Relaxed structures: Fm-3m Cu(111) on P63/mmc AlTi4N3(0001)

4 cells of Cu(111) on 3 of AlTi4N3(0001), with [1-10] along [1-100]; the film is strained by +2.2% and +2.2% in the plane and −1.4% along its normal. The learned potential PET-MAD placed the film on the substrate, for up to three pairs of terminations. DFT then relaxed up to 6 Å on each side of the interface, with the rest of the substrate held and the rest of the film rigid, and the same atoms of each slab alone.

The interface (Al3Cu24N9Ti12), relaxed in r2SCAN+rVV10:
48
Lattice="0 5.1589 0 -4.4677 -2.5794 0 0 0 35.84" pbc="T T F"
Al -1.493 0.855 7.093
Al -2.982 3.435 7.093
Al -0.004 3.435 7.093
Ti -2.983 -0.001 9.315
Ti -0.004 -0.001 9.315
Ti -1.494 2.578 9.315
N -1.493 -0.861 10.467
N -2.982 1.719 10.467
N -0.004 1.719 10.467
Ti -2.985 -1.721 11.663
Ti -1.496 0.859 11.663
Ti -0.007 3.438 11.663
N -2.987 0 12.906
N -0.008 0.002 12.906
N -1.498 2.582 12.907
Ti -1.493 -0.857 14.172
Ti -2.987 1.719 14.164
Ti -0.01 1.724 14.172
N -2.987 -1.707 15.346
N -1.49 0.859 15.387
N -0.018 3.438 15.388
Ti -2.994 0.003 16.501
Ti -4.431 2.585 16.508
Ti -1.554 2.583 16.506
Cu -3.027 -1.425 18.689
Cu -2.988 1.331 18.69
Cu -0.947 -0.105 18.768
Cu -0.586 2.509 18.772
Cu -2.336 -0.058 20.78
Cu -0.035 1.192 20.777
Cu -2.24 2.527 20.762
Cu -0.024 3.835 20.779
Cu -3.785 -0.072 22.805
Cu -1.544 1.219 22.794
Cu -3.763 2.512 22.804
Cu -1.535 3.807 22.795
Cu -3.035 -1.368 24.82
Cu -0.801 -0.078 24.82
Cu -3.035 1.212 24.82
Cu -0.801 2.501 24.82
Cu -2.295 -0.084 26.826
Cu -0.062 1.206 26.826
Cu -2.295 2.496 26.826
Cu -0.062 3.785 26.826
Cu -3.784 -0.081 28.82
Cu -1.55 1.208 28.82
Cu -3.784 2.498 28.82
Cu -1.55 3.788 28.82

The strained slab of Fm-3m Cu(111) alone (Cu24), relaxed in r2SCAN+rVV10:
24
Lattice="0 5.1589 0 -4.4677 -2.5794 0 0 0 23.04" pbc="T T F"
Cu -3.02 -1.316 6.497
Cu -0.786 -0.026 6.497
Cu -3.02 1.263 6.497
Cu -0.786 2.553 6.497
Cu -2.276 -0.027 8.489
Cu -0.042 1.263 8.489
Cu -2.276 2.553 8.489
Cu -0.042 3.843 8.489
Cu -3.775 -0.043 10.504
Cu -1.541 1.247 10.504
Cu -3.775 2.537 10.504
Cu -1.541 3.826 10.504
Cu -3.034 -1.337 12.52
Cu -0.8 -0.048 12.52
Cu -3.034 1.242 12.52
Cu -0.8 2.532 12.52
Cu -2.295 -0.053 14.526
Cu -0.061 1.237 14.526
Cu -2.295 2.526 14.526
Cu -0.061 3.816 14.526
Cu -3.783 -0.051 16.52
Cu -1.55 1.239 16.52
Cu -3.783 2.528 16.52
Cu -1.55 3.818 16.52

The interface (Al3Cu24N9Ti12), relaxed in r2SCAN+rVV10:
48
Lattice="0 5.1589 0 -4.4677 -2.5794 0 0 0 34.56" pbc="T T F"
Ti -2.977 -0.006 6.509
Ti -4.466 2.573 6.509
Ti -1.487 2.573 6.509
N -4.466 0.859 7.643
N -1.488 0.859 7.643
N -2.977 3.439 7.643
Ti -4.467 -0.861 8.874
Ti -2.978 1.719 8.874
Ti -1.489 4.298 8.874
N -2.974 -0.001 10.112
N -4.463 2.578 10.112
N -1.485 2.578 10.112
Ti -4.462 0.853 11.366
Ti -1.485 0.86 11.367
Ti -2.969 3.44 11.366
N -4.46 -0.859 12.57
N -2.969 1.717 12.57
N -1.484 4.295 12.57
Ti -2.967 -0.006 13.727
Ti -4.456 2.577 13.696
Ti -1.475 2.573 13.73
Al -1.431 0.807 15.935
Al -4.449 0.955 15.939
Al -3.026 3.395 15.933
Cu -4.466 -2.446 17.948
Cu -2.158 -1.045 18.064
Cu -2.313 1.538 18.064
Cu -0.006 2.626 18.136
Cu -3.687 -1.169 20.095
Cu -1.476 0.217 20.075
Cu -3.749 1.441 20.092
Cu -1.492 2.758 20.123
Cu -2.978 0.156 22.104
Cu -0.737 1.455 22.117
Cu -2.982 2.724 22.125
Cu -0.753 4.043 22.12
Cu -2.242 -1.141 24.141
Cu -0.008 0.148 24.141
Cu -2.242 1.438 24.141
Cu -0.008 2.728 24.141
Cu -3.736 -1.147 26.147
Cu -1.503 0.143 26.147
Cu -3.736 1.432 26.147
Cu -1.503 2.722 26.147
Cu -2.991 0.145 28.142
Cu -0.757 1.435 28.142
Cu -2.991 2.724 28.142
Cu -0.757 4.014 28.142
